Relaxed surfaces of InScS3 (I41/amd)

Miller indices refer to the conventional cell with roughly a = 7.6 Å, c = 32.3 Å. A slab's termination, or an adsorbate's site, needn't be the most stable one. Unless it was free, the lattice is the bulk crystal's, which may come from another functional.

A (001) slab with H added as an adsorbate (HIn8S24Sc8), relaxed in r2SCAN with the first 20 atoms held:
41
Lattice="7.6346 0 0 0 7.6346 0 0 0 28.5044" pbc="T T F"
S 0 4.059 6.111
S 0 7.393 6.111
S 3.817 4.009 6.416
S 3.817 7.443 6.416
Sc 1.942 5.726 6.572
Sc 5.692 5.726 6.572
In 0 1.909 7.312
In 3.817 0.081 8.949
In 3.817 3.736 8.949
S 1.917 1.909 8.987
S 5.718 1.909 8.987
S 2.004 5.726 9.057
S 5.631 5.726 9.057
In 0 5.726 10.508
S 3.817 0.151 11.518
S 3.817 3.667 11.518
Sc 2.047 1.909 11.624
Sc 5.588 1.909 11.624
S 0 0.179 11.79
S 0 3.638 11.79
S 1.721 1.905 14.228
S 5.95 1.905 14.229
S 1.805 5.723 14.335
Sc 0.018 3.946 14.358
Sc 0.018 7.501 14.36
S 5.886 5.723 14.544
In 3.833 1.907 15.475
In 1.98 5.724 16.844
S 0.117 3.891 17.038
S 3.86 3.892 17.033
S 0.117 7.553 17.038
S 3.864 7.552 17.031
In 5.875 5.723 17.097
In 0.128 1.906 18.668
Sc 3.924 0.121 19.513
Sc 3.921 3.686 19.515
S 5.484 5.719 19.643
S 2.249 5.719 19.764
S 2.23 1.901 20.046
S 5.597 1.902 19.968
H 0.92 5.72 19.997

A (001) slab with H added as an adsorbate (HIn8S24Sc8), relaxed in r2SCAN with the first 20 atoms held:
41
Lattice="7.6346 0 0 0 7.6346 0 0 0 28.5044" pbc="T T F"
S 0 4.059 6.111
S 0 7.393 6.111
S 3.817 4.009 6.416
S 3.817 7.443 6.416
Sc 1.942 5.726 6.572
Sc 5.692 5.726 6.572
In 0 1.909 7.312
In 3.817 0.081 8.949
In 3.817 3.736 8.949
S 1.917 1.909 8.987
S 5.718 1.909 8.987
S 2.004 5.726 9.057
S 5.631 5.726 9.057
In 0 5.726 10.508
S 3.817 0.151 11.518
S 3.817 3.667 11.518
Sc 2.047 1.909 11.624
Sc 5.588 1.909 11.624
S 0 0.179 11.79
S 0 3.638 11.79
S 1.704 1.909 14.227
S 5.932 1.909 14.224
Sc 0.003 3.953 14.36
Sc 0.003 7.5 14.361
S 1.791 5.727 14.459
S 5.867 5.726 14.517
In 3.821 1.908 15.466
S 0.009 3.862 17.019
S 3.832 3.889 17.035
In 1.848 5.728 16.997
S 0.007 7.59 17.019
S 3.833 7.564 17.036
In 5.796 5.724 17.085
In 0.309 1.909 18.64
Sc 3.764 3.944 19.499
Sc 3.763 7.508 19.5
S 2.03 5.726 19.626
S 5.526 5.726 19.713
S 5.595 1.908 19.847
S 2.341 1.909 20.127
H 6.074 1.91 21.101

A (001) slab with H added as an adsorbate (HIn8S24Sc8), relaxed in r2SCAN with the first 20 atoms held:
41
Lattice="7.6346 0 0 0 7.6346 0 0 0 28.5044" pbc="T T F"
S 0 4.059 6.111
S 0 7.393 6.111
S 3.817 4.009 6.416
S 3.817 7.443 6.416
Sc 1.942 5.726 6.572
Sc 5.692 5.726 6.572
In 0 1.909 7.312
In 3.817 0.081 8.949
In 3.817 3.736 8.949
S 1.917 1.909 8.987
S 5.718 1.909 8.987
S 2.004 5.726 9.057
S 5.631 5.726 9.057
In 0 5.726 10.508
S 3.817 0.151 11.518
S 3.817 3.667 11.518
Sc 2.047 1.909 11.624
Sc 5.588 1.909 11.624
S 0 0.179 11.79
S 0 3.638 11.79
S 1.693 1.909 14.225
S 5.929 1.909 14.224
Sc 7.627 3.953 14.361
S 5.842 5.726 14.421
Sc 7.627 7.5 14.361
S 1.764 5.726 14.518
In 3.812 1.911 15.454
S 3.803 3.892 17.018
S 7.59 3.881 17.032
In 5.734 5.728 16.956
S 3.802 7.564 17.018
S 7.59 7.574 17.032
In 1.821 5.728 17.074
In 7.525 1.91 18.66
Sc 3.721 0.177 19.475
Sc 3.722 3.645 19.475
S 2.171 5.728 19.673
S 5.593 5.728 19.691
H 4.19 5.728 19.783
S 2.036 1.911 19.981
S 5.422 1.911 20.036
